Relaxed structures from a DFT study of interstitial H near the interface of Al2O3 on Al0.25Ga0.75N(0001)

They can include metastable forms and reference structures, such as a clean host or a free molecule. Learned potentials proposed many of the starting structures, and made any amorphous part.

A periodic cell (Al71Ga56H5N75O79, charge -1), relaxed in r2SCAN:
286
Lattice="11.4785 0 0 -0.4415 11.47 0 -0.3357 -0.4538 23.5157" pbc="T T T"
N 3.472 0.889 -0.001
N 5.559 3.179 0.041
N 2.516 4.002 0.115
N 10.937 4.795 0.097
N 7.824 5.492 0.074
N 0.805 10.097 0.067
N 0.339 1.685 0.192
N 8.698 2.414 0.178
N 4.694 6.288 0.205
N 6.897 8.574 0.216
N 3.927 9.328 0.237
N 6.511 0.165 0.321
N 1.72 7.083 0.271
N 9.093 10.918 0.268
N 10.023 7.82 0.357
Al 5.156 1.458 0.714
Ga 2.163 2.178 0.708
Ga 10.462 3.009 0.742
Ga 7.326 3.721 0.695
Ga 4.305 4.463 0.762
Ga 1.202 5.255 0.791
Ga 9.555 5.986 0.813
Ga 6.524 6.753 0.79
Al 3.471 7.575 0.837
Ga 0.34 8.36 0.842
Ga 2.551 10.628 0.75
Ga 10.923 11.33 0.769
Al 8.275 0.707 0.852
Ga 8.656 9.107 0.88
Al 5.645 9.834 0.852
N 8.23 0.677 2.743
N 5.157 1.392 2.666
N 2.141 2.167 2.69
N 10.505 2.969 2.7
N 7.381 3.725 2.695
N 4.301 4.489 2.725
N 1.227 5.303 2.75
N 6.509 6.791 2.745
N 3.385 7.559 2.727
N 5.644 9.89 2.742
N 2.543 10.669 2.718
N 10.933 11.369 2.729
N 9.599 6.003 2.77
N 0.384 8.305 2.789
N 8.712 9.092 2.806
Al 6.492 0.182 3.324
Al 3.432 0.931 3.327
Ga 0.353 1.691 3.335
Ga 8.723 2.469 3.337
Ga 5.623 3.19 3.314
Ga 2.534 3.973 3.332
Ga 4.737 6.282 3.348
Ga 3.856 9.364 3.341
Ga 10.941 4.742 3.375
Ga 7.82 5.497 3.359
Al 1.671 7.044 3.365
Ga 10.056 7.805 3.364
Ga 6.941 8.579 3.392
Ga 0.795 10.117 3.378
Ga 9.153 10.89 3.378
N 6.517 0.176 5.229
N 3.401 0.894 5.246
N 0.309 1.717 5.3
N 8.78 2.472 5.302
N 5.639 3.211 5.275
N 2.539 3.974 5.289
N 10.926 4.702 5.336
N 7.807 5.541 5.312
N 4.79 6.313 5.307
N 1.662 7.032 5.266
N 10.031 7.835 5.322
N 6.985 8.559 5.348
N 3.835 9.384 5.294
N 0.822 10.125 5.331
N 9.168 10.835 5.335
Ga 11.386 -0.086 5.948
Ga 8.283 0.676 5.913
Ga 5.172 1.426 5.892
Ga 2.094 2.188 5.932
Al 10.502 2.953 5.935
Ga 7.413 3.728 5.907
Ga 4.316 4.505 5.882
Ga 1.22 5.253 5.943
Ga 9.604 6.023 5.911
Al 6.527 6.804 5.902
Ga 3.426 7.579 5.91
Ga 0.343 8.325 5.923
Al 8.732 9.082 5.918
Ga 5.631 9.865 5.904
Al 2.547 10.629 5.914
N 5.164 1.442 7.843
N 10.504 2.9 7.846
N 4.276 4.495 7.824
N 6.539 6.805 7.789
N 8.759 9.093 7.815
N 2.573 10.604 7.816
N -0.053 -0.055 7.908
N 8.29 0.701 7.874
N 2.063 2.226 7.911
N 7.445 3.696 7.861
N 1.258 5.224 7.919
N 9.623 6.008 7.854
N 3.44 7.622 7.863
N 0.354 8.312 7.874
N 5.592 9.872 7.854
Al 8.755 2.445 8.449
Ga 5.634 3.233 8.429
Ga 4.767 6.298 8.412
Ga 6.97 8.614 8.436
Ga 6.507 0.19 8.493
Ga 3.4 0.92 8.501
Al 0.337 1.684 8.531
Al 2.58 3.966 8.47
Ga 10.912 4.716 8.496
Ga 7.845 5.521 8.462
Ga 1.687 7.052 8.501
Ga 10.065 7.788 8.498
Al 3.864 9.377 8.465
Ga 0.814 10.091 8.527
Ga 9.2 10.878 8.492
N 8.788 2.463 10.329
N 4.786 6.279 10.331
N 5.616 3.269 10.363
N 2.669 3.977 10.377
N 7.823 5.533 10.41
N 10.078 7.752 10.441
N 6.953 8.693 10.369
N 3.872 9.417 10.362
N 9.226 10.875 10.437
N 6.47 0.204 10.454
N 3.376 0.889 10.469
N 0.314 1.677 10.476
N 10.889 4.691 10.465
N 1.713 7.029 10.474
N 0.865 10.04 10.491
Ga 7.418 3.711 10.908
Ga 1.249 5.198 10.875
Ga 8.293 0.682 11.048
Ga 5.132 1.515 11.021
Al 10.469 2.923 11.031
Al 4.398 4.561 10.979
Ga 6.523 6.863 10.976
Ga 3.516 7.6 10.976
Ga 8.763 9.096 11.004
Al 5.615 9.904 10.985
Ga 2.093 2.229 11.06
Ga 0.353 8.251 11.142
Al 2.566 10.599 11.105
Ga -0.047 -0.189 11.177
Ga 9.553 6.005 11.173
H 8.331 0.697 12.579
O 7.35 3.347 12.734
O 4.77 4.771 12.735
O 1.189 4.983 12.698
O 6.653 7.352 12.737
O 5.387 9.905 12.726
O 4.733 2.039 12.829
O 10.414 2.952 12.849
O 3.932 7.497 12.769
O 9.114 8.939 12.811
O 2.623 10.786 12.899
O 1.874 2.422 12.972
O 9.03 6.093 12.991
O 0.263 7.863 13.039
O -0.214 10.722 12.971
Al 5.707 3.385 13.619
Al 8.205 7.655 13.606
Al 8.766 2.797 13.732
Al 0.506 3.571 13.66
Al 5.404 8.298 13.725
Al 4.027 6.049 13.783
Al 0.852 6.355 13.775
Al 4.198 10.708 13.81
Al 10.601 9.186 13.947
Al 3.321 2.176 13.979
Al 1.159 11.167 14.181
O -0.344 5.286 14.548
O 8.685 1.224 14.595
O 2.438 6.167 14.619
O 5.516 0.413 14.79
O 4.163 3.545 14.828
Al 9.345 5.642 14.768
O 7.035 8.551 14.805
O 5.13 6.765 14.919
O 4.283 9.298 14.858
O 3.074 0.717 15
O 0.434 0.779 15.049
O 9.062 3.882 15.041
O 9.642 7.546 14.978
O 6.703 2.877 15.062
O 0.796 9.65 15.096
O 9.497 10.153 15.097
Al 10.165 0.403 15.248
Al 7.043 1.035 15.41
O 0.884 3.322 15.384
O 7.53 5.768 15.432
Al 6.56 7.179 16.006
Al 8.124 9.502 16.073
Al 7.521 4.094 16.158
Al 4.507 0.762 16.339
Al -0.097 4.695 16.305
Al 2.392 6.338 16.391
O 7.19 10.97 16.375
Al 0.551 1.913 16.532
Al 4.079 9.021 16.548
Al 4.368 3.869 16.571
O 10.299 1.296 16.738
O 2.564 8.084 16.712
Al 1.058 9.091 16.733
O 9.775 5.604 16.773
O 0.784 6.077 16.818
Al 9.695 7.375 16.901
O 6.153 1.347 17.018
O 7.967 7.918 16.975
O 3.828 2.279 17.119
O 5.948 4.423 17.21
O 5.333 7.937 17.224
O 3.299 5.121 17.285
O -0.508 8.568 17.277
O 3.962 10.662 17.282
O -0.198 3.391 17.544
H 9.057 9.885 17.546
O 8.477 3.666 17.673
Al 7.153 0.282 17.904
Al 9.611 2.353 17.943
O 1.533 1.349 17.971
O 1.583 9.833 18.326
O 8.511 1.032 18.643
Al 9.07 5.223 18.55
Al 3.248 2.247 18.787
O 9.677 7.033 18.816
Al 10.181 9.342 18.762
Al 5.079 7.602 18.946
Al 5.878 4.551 19.031
O -0.666 11.004 19.037
Al 1.502 -0.071 19.06
O 5.888 10.733 19.093
O 2.101 3.615 19.198
Al 2.903 5.255 19.23
Al 4.056 10.571 19.197
Al 0.273 3.38 19.323
O 4.646 5.934 19.305
O 1.641 6.589 19.337
O 3.722 8.731 19.26
O 3.385 0.539 19.461
O 10.54 2.091 19.489
O 4.786 3.193 19.521
O 10.635 4.836 19.513
Al 1.885 8.393 19.494
O 7.509 5.112 19.575
Al 9.855 0.432 19.651
Al -0.237 6.626 19.672
O 6.488 8.071 19.834
O 8.745 10.069 19.807
O 0.024 8.502 19.889
Al 7.056 9.685 19.855
O 1.531 -0.342 20.981
O 6.705 1.996 21.228
O 0.539 3.52 21.215
O 3.015 5.057 21.166
O 3.938 10.527 21.177
O 1.994 8.583 21.319
O 9.328 0.613 21.377
O 3.386 2.21 21.421
Al 5.211 2.852 21.401
O 5.769 4.678 21.433
O 10.803 6.301 21.449
Al 3.143 0.379 21.523
O 8.91 3.785 21.48
Al 7.564 5.056 21.507
O 7.989 6.856 21.619
O 4.789 7.555 21.599
Al 0.417 9.503 21.606
O 7.073 9.726 21.628
Al 2.225 3.563 21.745
Al 10.579 4.473 21.675
Al 8.317 2.065 21.805
Al 6.582 7.999 21.793
O 10.055 9.148 21.77
Al 4.445 5.811 21.85
Al 3.623 8.915 21.879
Al 8.73 10.366 21.899
Al 9.613 7.444 22.047
H -0.017 1.217 22.686
H 6.219 -0.33 22.813
H 1.347 6.652 22.766

A periodic cell (Al71Ga56H5N75O79, charge -1), relaxed in r2SCAN:
286
Lattice="11.4785 0 0 -0.4415 11.47 0 -0.3357 -0.4538 23.5157" pbc="T T T"
N 3.482 0.874 0.006
N 5.57 3.166 0.028
N 8.72 2.387 0.14
N 2.521 3.985 0.113
N 10.949 4.782 0.107
N 7.843 5.482 0.059
N 0.795 10.085 0.051
N 0.35 1.673 0.186
N 4.71 6.28 0.178
N 6.919 8.586 0.174
N 3.943 9.322 0.238
N 6.53 0.156 0.303
N 1.733 7.071 0.259
N 10.043 7.83 0.298
N 9.109 10.913 0.31
Al 5.165 1.446 0.715
Ga 2.176 2.166 0.716
Ga 10.471 2.995 0.742
Ga 7.343 3.706 0.677
Ga 4.316 4.459 0.749
Ga 2.56 10.612 0.747
Ga 1.22 5.246 0.795
Ga 9.571 5.993 0.797
Ga 6.533 6.755 0.764
Al 3.486 7.565 0.824
Ga 0.352 8.345 0.834
Al 5.66 9.827 0.845
Ga 10.95 11.329 0.794
Al 8.278 0.708 0.866
Ga 8.668 9.08 0.878
N 8.234 0.676 2.745
N 5.164 1.387 2.66
N 2.146 2.162 2.691
N 10.509 2.964 2.694
N 7.391 3.719 2.675
N 4.309 4.485 2.711
N 1.234 5.299 2.746
N 9.607 6.007 2.75
N 6.517 6.791 2.721
N 3.393 7.553 2.714
N 5.655 9.886 2.732
N 2.546 10.662 2.71
N 10.942 11.367 2.738
N 0.389 8.3 2.777
N 8.722 9.083 2.798
Al 6.496 0.178 3.329
Al 3.436 0.926 3.328
Ga 0.36 1.693 3.348
Ga 8.728 2.469 3.344
Ga 5.63 3.189 3.311
Ga 2.543 3.971 3.334
Ga 7.826 5.496 3.347
Ga 4.746 6.278 3.342
Ga 3.863 9.357 3.336
Ga 10.945 4.741 3.371
Al 1.679 7.041 3.363
Ga 10.065 7.8 3.371
Ga 6.947 8.573 3.391
Ga 0.803 10.11 3.385
Ga 9.158 10.885 3.381
N 6.517 0.176 5.228
N 3.4 0.896 5.242
N 0.31 1.723 5.303
N 8.781 2.475 5.3
N 5.64 3.214 5.268
N 2.54 3.976 5.283
N 10.925 4.704 5.328
N 7.808 5.542 5.299
N 4.792 6.312 5.298
N 1.663 7.035 5.26
N 10.032 7.835 5.32
N 6.986 8.558 5.342
N 3.836 9.385 5.285
N 0.823 10.126 5.331
N 9.169 10.836 5.332
Ga 8.282 0.68 5.917
Ga 5.171 1.428 5.896
Ga 2.096 2.194 5.944
Al 10.501 2.958 5.944
Ga 7.412 3.731 5.911
Ga 4.314 4.505 5.889
Ga 1.22 5.255 5.945
Ga 9.603 6.021 5.916
Al 6.527 6.802 5.904
Ga 3.427 7.58 5.912
Ga 0.345 8.325 5.929
Al 8.731 9.083 5.92
Ga 5.629 9.865 5.908
Al 2.549 10.632 5.918
Ga 11.387 -0.081 5.955
N 5.159 1.447 7.839
N 4.263 4.5 7.827
N 6.534 6.804 7.79
N 8.751 9.098 7.811
N 2.57 10.612 7.814
N -0.056 -0.042 7.909
N 8.287 0.712 7.871
N 2.059 2.241 7.917
N 10.498 2.909 7.851
N 7.44 3.7 7.859
N 1.25 5.233 7.912
N 9.618 6.01 7.856
N 3.434 7.626 7.861
N 0.346 8.319 7.873
N 5.583 9.874 7.853
Ga 5.626 3.237 8.437
Ga 4.758 6.3 8.42
Ga 6.962 8.616 8.436
Ga 6.501 0.196 8.495
Ga 3.395 0.931 8.517
Al 0.335 1.701 8.545
Al 8.75 2.454 8.466
Al 2.564 3.984 8.496
Ga 10.915 4.723 8.512
Ga 7.841 5.52 8.473
Ga 1.678 7.057 8.507
Ga 10.056 7.793 8.5
Al 3.853 9.382 8.473
Ga 0.812 10.1 8.528
Ga 9.193 10.886 8.487
N 8.779 2.476 10.35
N 4.77 6.284 10.338
N 6.471 0.203 10.443
N 5.602 3.28 10.356
N 2.636 4.015 10.407
N 7.818 5.533 10.42
N 10.058 7.758 10.44
N 6.94 8.694 10.367
N 3.851 9.421 10.371
N 9.214 10.884 10.426
N 3.364 0.904 10.47
N 0.31 1.704 10.487
N 10.887 4.702 10.476
N 1.693 7.051 10.467
N 0.852 10.059 10.484
Ga 7.391 3.714 10.939
Al 4.381 4.559 10.992
Ga 1.23 5.244 10.959
Ga 6.509 6.861 10.964
Ga 3.491 7.599 10.989
Ga 8.75 9.108 10.994
Al 5.6 9.912 10.974
Ga -0.057 -0.153 11.14
Ga 8.28 0.686 11.051
Ga 5.134 1.517 11.064
Ga 2.106 2.253 11.108
Al 10.463 2.943 11.059
Ga 0.336 8.27 11.138
Al 2.548 10.624 11.117
Ga 9.553 6.002 11.175
H 8.344 0.685 12.585
O 4.72 4.726 12.746
O 6.625 7.332 12.729
O 5.348 9.897 12.714
O 4.818 1.907 12.83
O 7.309 3.364 12.766
O 1.03 5.189 12.781
O 3.864 7.438 12.792
O 9.079 8.965 12.816
O 10.379 3.031 12.887
O -0.247 10.804 12.939
O 2.582 10.819 12.918
O 1.812 2.571 12.958
O 9.047 6.075 13.015
O 0.207 7.963 13.015
Al 5.591 3.284 13.619
Al 8.19 7.639 13.566
Al 8.729 2.849 13.732
Al 0.46 3.718 13.701
Al 5.31 8.274 13.691
Al 3.987 5.978 13.831
Al 4.182 10.767 13.779
Al 10.627 9.296 13.878
Al 0.798 6.548 14.008
Al 1.58 -0.212 14.159
Al 2.765 2.485 14.477
O 8.629 1.286 14.625
O -0.331 5.18 14.748
O 2.439 6.043 14.717
O 6.946 8.563 14.749
Al 9.3 5.656 14.811
O 4.216 9.316 14.831
O 5.484 0.374 14.867
O 4.107 3.622 14.879
O 5.11 6.773 14.907
O 0.332 0.879 14.963
O 9.491 7.517 15
O 2.957 0.803 15.085
O 6.602 2.903 15.116
O 8.963 3.922 15.068
O 0.719 9.807 15.096
O 9.452 10.181 15.082
Al 10.103 0.442 15.239
O 1.284 3.197 15.319
Al 6.981 1.096 15.445
H 0.572 7.476 15.399
O 7.497 5.827 15.588
Al 7.972 9.555 15.822
Al 6.489 7.236 16.006
Al 7.455 4.113 16.198
Al 4.454 0.756 16.349
O 7.255 11.025 16.402
Al 0.565 1.869 16.513
Al -0.201 4.846 16.516
Al 2.327 6.308 16.462
Al 4.008 9.026 16.523
Al 4.383 3.897 16.621
Al 0.935 8.948 16.607
O 2.538 8.052 16.743
O 10.299 1.202 16.795
O 9.726 5.71 16.851
Al 9.562 7.488 16.897
O 7.934 8.209 16.997
O 6.111 1.332 17.065
O 3.807 2.299 17.129
O 0.833 5.964 17.233
O 5.289 7.947 17.218
O 5.946 4.414 17.293
O 3.328 5.14 17.348
O 10.757 8.749 17.269
O 3.935 10.65 17.291
O -0.2 3.34 17.422
O 8.497 3.697 17.669
Al 7.14 0.283 17.931
Al 9.586 2.348 17.916
O 1.506 1.298 17.962
O 1.526 9.744 18.291
Al 9.054 5.244 18.588
O 8.463 1.098 18.658
Al 3.269 2.227 18.81
O 9.691 7.093 18.881
Al 5.049 7.578 18.936
Al 10.289 9.206 18.944
Al 1.527 -0.137 19.03
Al 5.881 4.539 19.106
O 5.9 10.683 19.082
O 2.096 3.576 19.19
Al 2.916 5.219 19.244
O 8.687 10.011 19.203
Al 4.085 10.56 19.194
O -0.633 10.915 19.165
Al 0.285 3.334 19.287
O 3.739 8.735 19.284
O 3.391 0.507 19.443
O 10.552 2.057 19.431
O 10.667 4.81 19.416
O 4.652 5.92 19.37
Al 9.844 0.378 19.539
O 4.781 3.169 19.545
O 1.729 6.572 19.469
Al 1.933 8.375 19.499
O 7.528 5.104 19.601
Al -0.159 6.548 19.64
Al 7.112 9.577 19.696
O 6.49 7.989 19.794
O 0.103 8.408 19.933
O 1.572 -0.358 20.991
O 6.705 1.971 21.22
O 0.533 3.491 21.196
O 3.043 4.991 21.179
O 3.986 10.536 21.189
O 9.301 0.519 21.275
O 2.034 8.605 21.337
O 3.386 2.175 21.419
Al 5.213 2.826 21.42
O 5.795 4.652 21.414
O 10.8 6.242 21.415
Al 3.163 0.356 21.531
O 8.936 3.745 21.462
Al 7.59 5.031 21.523
O 7.232 9.662 21.474
O 8.009 6.83 21.603
O 4.817 7.555 21.599
O 10.019 9.182 21.614
Al 0.463 9.512 21.609
Al 2.223 3.525 21.746
Al 10.595 4.435 21.711
Al 6.617 7.982 21.741
Al 8.328 2.018 21.756
Al 4.464 5.801 21.812
Al 3.661 8.92 21.88
Al 9.632 7.436 21.978
Al 8.744 10.381 22.004
H 0.01 1.197 22.68
H 6.218 -0.314 22.792
H 1.363 6.636 22.753

A periodic cell (Al71Ga56H5N75O79, net moment 1 μB), relaxed in r2SCAN:
286
Lattice="11.4785 0 0 -0.4415 11.47 0 -0.3357 -0.4538 23.5157" pbc="T T T"
N 3.471 0.882 0.016
N 5.551 3.177 0.02
N 2.507 3.998 0.125
N 10.928 4.79 0.132
N 7.815 5.491 0.057
N 0.782 10.082 0.066
N 0.335 1.679 0.196
N 8.698 2.4 0.159
N 4.686 6.284 0.207
N 6.894 8.591 0.186
N 6.515 0.163 0.316
N 1.713 7.076 0.281
N 10.012 7.842 0.341
N 3.925 9.322 0.252
N 9.091 10.923 0.338
Al 5.153 1.455 0.729
Ga 2.159 2.174 0.732
Ga 7.324 3.718 0.698
Ga 10.455 2.998 0.764
Ga 4.298 4.459 0.777
Ga 1.201 5.252 0.822
Ga 9.544 5.997 0.823
Ga 6.516 6.763 0.788
Ga 2.545 10.619 0.769
Ga 10.938 11.336 0.814
Al 8.26 0.719 0.89
Al 3.462 7.57 0.854
Ga 0.332 8.346 0.863
Ga 8.639 9.094 0.913
Al 5.641 9.835 0.864
N 5.154 1.391 2.668
N 2.137 2.164 2.702
N 10.499 2.964 2.71
N 7.377 3.724 2.686
N 4.298 4.485 2.728
N 6.504 6.795 2.737
N 3.38 7.555 2.736
N 5.642 9.889 2.747
N 2.536 10.665 2.724
N 8.221 0.681 2.763
N 1.223 5.3 2.766
N 9.591 6.008 2.769
N 0.377 8.301 2.799
N 8.705 9.088 2.823
N 10.933 11.367 2.752
Al 6.485 0.18 3.342
Al 3.428 0.928 3.339
Ga 5.621 3.19 3.327
Ga 0.351 1.693 3.361
Ga 8.717 2.473 3.359
Ga 2.532 3.97 3.352
Ga 10.932 4.741 3.387
Ga 7.812 5.499 3.366
Ga 4.735 6.279 3.36
Al 1.667 7.041 3.384
Ga 10.051 7.803 3.389
Ga 6.933 8.576 3.412
Ga 3.852 9.359 3.354
Ga 0.792 10.111 3.402
Ga 9.147 10.89 3.397
N 6.513 0.173 5.24
N 3.399 0.889 5.256
N 0.306 1.717 5.319
N 8.776 2.473 5.315
N 5.638 3.21 5.283
N 2.538 3.971 5.303
N 10.92 4.7 5.346
N 7.801 5.54 5.317
N 4.788 6.31 5.315
N 1.658 7.03 5.279
N 10.027 7.834 5.339
N 3.831 9.379 5.302
N 0.819 10.121 5.346
N 9.165 10.833 5.347
N 6.981 8.556 5.361
Ga 8.279 0.675 5.921
Ga 5.17 1.425 5.901
Ga 2.094 2.186 5.947
Al 10.498 2.952 5.949
Ga 7.409 3.729 5.919
Ga 4.314 4.502 5.895
Ga 9.599 6.021 5.921
Al 6.522 6.802 5.914
Ga 3.421 7.574 5.923
Ga 0.342 8.321 5.942
Al 8.728 9.082 5.931
Ga 5.625 9.862 5.914
Al 2.545 10.625 5.924
Ga 11.383 -0.088 5.962
Ga 1.216 5.249 5.954
N 4.273 4.491 7.841
N 6.533 6.803 7.803
N 8.755 9.097 7.829
N 2.571 10.597 7.825
N -0.053 -0.057 7.923
N 8.289 0.701 7.879
N 5.167 1.444 7.854
N 2.064 2.221 7.933
N 10.498 2.896 7.862
N 7.442 3.697 7.875
N 1.254 5.218 7.934
N 9.62 6.008 7.865
N 3.433 7.617 7.879
N 0.353 8.309 7.894
N 5.585 9.869 7.863
Ga 5.635 3.234 8.439
Ga 4.759 6.294 8.419
Ga 6.965 8.615 8.434
Ga 6.51 0.186 8.488
Ga 3.407 0.908 8.499
Al 0.334 1.683 8.535
Al 8.748 2.44 8.456
Al 2.576 3.966 8.48
Ga 10.91 4.714 8.499
Ga 7.844 5.522 8.466
Ga 1.681 7.042 8.516
Ga 10.06 7.789 8.5
Al 3.859 9.371 8.471
Ga 0.813 10.089 8.539
Ga 9.199 10.885 8.497
N 8.774 2.454 10.343
N 4.775 6.274 10.347
N 6.48 0.197 10.447
N 5.623 3.27 10.386
N 2.666 3.973 10.403
N 7.822 5.54 10.423
N 6.949 8.696 10.374
N 3.869 9.407 10.372
N 3.4 0.868 10.478
N 0.316 1.68 10.494
N 10.875 4.688 10.479
N 1.702 7.01 10.506
N 10.069 7.758 10.451
N 0.866 10.038 10.512
N 9.229 10.89 10.45
Ga 7.426 3.719 10.913
Ga 1.232 5.18 10.897
Ga 6.512 6.869 10.946
Ga 5.156 1.502 11.003
Ga 2.116 2.2 11.008
Al 10.452 2.918 11.013
Al 4.397 4.555 10.986
Ga 3.502 7.596 10.974
Ga 8.763 9.112 10.977
Al 5.609 9.91 10.974
Ga 8.286 0.675 11.068
Ga 0.346 8.247 11.144
Al 2.57 10.585 11.12
Ga -0.043 -0.19 11.188
Ga 9.55 6.013 11.162
H 8.27 0.69 12.605
O 1.095 4.913 12.747
O 6.595 7.349 12.724
O 5.374 9.936 12.721
O 4.825 2.008 12.843
O 7.401 3.434 12.773
O 4.758 4.753 12.763
O 3.9 7.508 12.79
O 9.088 8.985 12.809
O 10.416 2.932 12.851
O 2.624 10.768 12.926
O 1.96 2.332 12.966
O 8.995 6.141 13.03
O 0.22 7.842 13.04
O -0.218 10.725 13.006
Al 0.591 3.368 13.527
Al 8.144 7.708 13.524
Al 5.744 3.399 13.623
Al 5.342 8.328 13.684
Al 8.795 2.894 13.789
Al 4.035 6.052 13.777
Al 0.849 6.348 13.77
Al 4.221 10.775 13.831
Al 10.594 9.196 13.948
Al 3.415 2.095 13.959
Al 1.177 11.07 14.212
O 8.74 1.319 14.639
O 2.437 6.139 14.612
O 5.594 0.458 14.824
O -0.335 5.548 14.755
Al 9.344 5.838 14.775
O 6.963 8.567 14.751
O 4.209 3.464 14.862
O 5.127 6.749 14.94
O 4.334 9.357 14.87
O 3.157 0.656 15.007
O 9.509 7.66 15.03
O 0.496 0.697 15.135
O 6.829 2.978 15.078
O 9.258 3.997 15.119
O 0.716 9.55 15.111
O 9.45 10.209 15.087
Al 10.199 0.433 15.254
O 0.65 3.228 15.277
Al 7.099 1.112 15.451
O 7.587 5.842 15.647
Al 7.995 9.567 15.835
Al 10.871 4.312 16.034
Al 6.51 7.253 16.029
Al 7.414 4.166 16.294
Al 2.444 6.491 16.337
Al 4.542 0.8 16.37
O 7.264 11.034 16.423
Al 0.567 1.851 16.575
Al 4.272 3.883 16.598
Al 4.125 9.126 16.563
O 0.762 6.969 16.678
O 2.686 8.186 16.695
Al 0.919 8.881 16.748
O 10.297 1.294 16.776
H -0.046 6.435 16.772
O 9.922 5.763 16.896
O 6.187 1.413 17.038
Al 9.529 7.547 16.981
O 7.9 8.218 17.013
O 3.788 2.281 17.159
O 3.118 5.137 17.23
O 5.334 7.976 17.237
O 5.859 4.423 17.267
O 10.647 8.885 17.321
O 4.011 10.727 17.331
O -0.196 3.409 17.515
O 8.537 3.755 17.649
Al 7.145 0.312 17.949
O 1.507 1.308 18.012
Al 9.593 2.373 17.975
O 1.499 9.733 18.324
Al 9.081 5.282 18.618
O 8.469 1.135 18.667
Al 3.248 2.227 18.85
O 9.65 7.118 18.908
Al 5.037 7.596 18.945
Al 10.263 9.288 19.006
Al 1.528 -0.13 19.083
Al 5.835 4.556 19.122
O 5.903 10.733 19.118
O 2.08 3.602 19.189
Al 2.861 5.239 19.248
O 8.659 10.065 19.239
O -0.644 10.973 19.221
Al 0.262 3.388 19.332
O 4.579 5.927 19.252
O 1.602 6.561 19.292
O 3.721 8.749 19.278
Al 4.093 10.581 19.255
O 3.377 0.504 19.473
O 10.54 2.092 19.482
O 4.756 3.175 19.547
O 10.648 4.864 19.484
Al 1.914 8.372 19.517
Al 9.825 0.418 19.601
O 7.503 5.116 19.57
Al 7.093 9.604 19.737
Al -0.242 6.603 19.754
O 6.469 8.014 19.809
O 0.074 8.433 19.966
O 1.581 -0.386 21.016
O 6.694 2.009 21.209
O 0.522 3.54 21.214
O 2.998 5.053 21.163
O 3.969 10.525 21.207
O 9.267 0.541 21.311
O 2.022 8.55 21.339
O 3.355 2.197 21.411
Al 5.195 2.838 21.441
O 5.752 4.691 21.375
O 8.914 3.771 21.468
Al 7.561 5.046 21.534
O 10.772 6.283 21.485
O 7.208 9.674 21.505
Al 3.152 0.364 21.569
O 7.985 6.841 21.603
O 4.791 7.545 21.586
O 9.986 9.198 21.628
Al 0.452 9.502 21.649
Al 8.304 2.046 21.789
Al 2.207 3.558 21.769
Al 10.569 4.455 21.755
Al 6.591 7.99 21.765
Al 4.425 5.811 21.869
Al 3.64 8.91 21.907
Al 9.584 7.465 22.039
Al 8.717 10.399 22.041
H -0.008 1.203 22.69
H 6.208 -0.314 22.806
H 1.345 6.644 22.776
